Relaxed point defects in W6Zn10Mg10TeON24 (P3)

Each is one defect in a periodic cell, named by the atoms that it adds and removes. Nearby atoms may have rearranged, and its site needn't be the most stable one. Unless it was free, the lattice is the bulk crystal's, which may come from another functional.

One Zn vacancy (Mg20N48O2Te2W12Zn19), relaxed in r2SCAN:
103
Lattice="0 0 10.6736 12.0604 0 0 -18.0906 10.4446 10.6736" pbc="T T T"
N 3.781 1.112 1.895
N 7.065 0.212 2.127
N 0.537 2.017 2.06
Mg 1.888 0.51 2.614
Mg -1.344 1.341 2.645
Zn 7.646 2.06 2.726
N 0.924 3.744 4.543
N 1.939 0.493 4.746
N 4.033 2.702 4.709
N -2.353 4.343 4.717
N -1.403 1.368 4.768
N 7.691 2.064 4.757
Zn 5.996 3.182 4.886
Mg 6.97 0.224 5.338
W 3.659 0.988 5.347
Zn 0.506 1.86 5.337
Mg 2.788 4.247 5.313
Mg -0.481 5.09 5.31
W -2.696 2.618 5.357
N -6.965 6.664 7.057
N 3.671 1.003 7.216
N -2.71 2.656 7.222
N -3.578 6.057 7.349
N 7.046 0.043 7.432
N 0.522 1.997 7.413
Te 6.041 3.466 7.375
N 2.546 4.3 7.4
N -0.41 4.989 7.431
Zn -8.797 6.139 7.949
Mg 1.835 0.479 8.007
Mg -1.344 1.306 7.989
W 0.861 3.747 8.017
Zn -2.349 4.54 7.994
W -3.217 7.795 7.98
Zn 7.75 1.806 8.131
Zn 3.73 2.82 8.097
Zn -5.43 5.786 8.096
Mg -0.011 6.955 8.075
N -3.242 7.771 9.836
N 0.91 3.767 9.876
N -9.75 9.371 9.878
N -8.712 6.213 9.97
N -6.532 8.531 10.006
N 1.984 0.573 10.135
N -1.453 1.424 10.104
N 4.116 2.816 10.121
Zn -6.027 3.529 10.121
N -2.382 4.402 10.054
N -5.7 5.531 10.108
O -0.026 6.97 10.09
N 7.586 2.181 10.16
Mg 2.783 4.322 10.647
W -7.041 6.798 10.602
Mg -10.239 7.489 10.637
Mg 6.954 0.285 10.699
W 3.715 1.076 10.706
Zn 0.484 1.897 10.68
W -2.739 2.684 10.693
Mg -0.496 5.115 10.656
Mg -3.735 5.902 10.696
Mg -13.45 8.316 10.671
Zn -4.645 9.08 10.659
Zn -7.898 9.919 10.667
N -7.194 6.837 12.396
N -2.696 2.72 12.547
N 2.599 4.323 12.745
N -3.308 6.125 12.69
N -10.22 7.678 12.744
N -4.528 8.989 12.692
N -8.035 9.893 12.737
N -0.337 5.004 12.767
N -13.519 8.379 12.792
Te -5.803 4.404 13.17
Mg -6.483 8.549 13.249
Zn -2.27 4.561 13.346
Zn -8.876 6.206 13.277
W -3.178 7.811 13.342
W -9.733 9.382 13.348
Zn 3.984 2.969 13.357
W 0.912 3.753 13.354
Mg -12.085 6.988 13.402
Zn -12.955 10.221 13.373
N -5.751 5.317 15.145
N -3.236 7.711 15.217
N -9.731 9.339 15.205
N -8.693 6.191 15.348
O -0.004 6.946 15.425
N -6.538 8.398 15.362
N -13.092 10.269 15.435
Mg -3.76 5.806 15.876
W -6.981 6.642 15.871
Mg -10.231 7.473 15.978
Mg -13.446 8.272 15.983
Zn -4.627 9.026 15.965
Zn -7.887 9.871 15.977
N -4.548 8.977 18.037
N -8.035 9.855 18.046
N -10.169 7.588 18.092
N -13.557 8.289 18.098
Mg -6.516 8.555 18.561
W -9.717 9.304 18.691
Zn -12.996 10.183 18.692
N -13.09 10.315 20.753
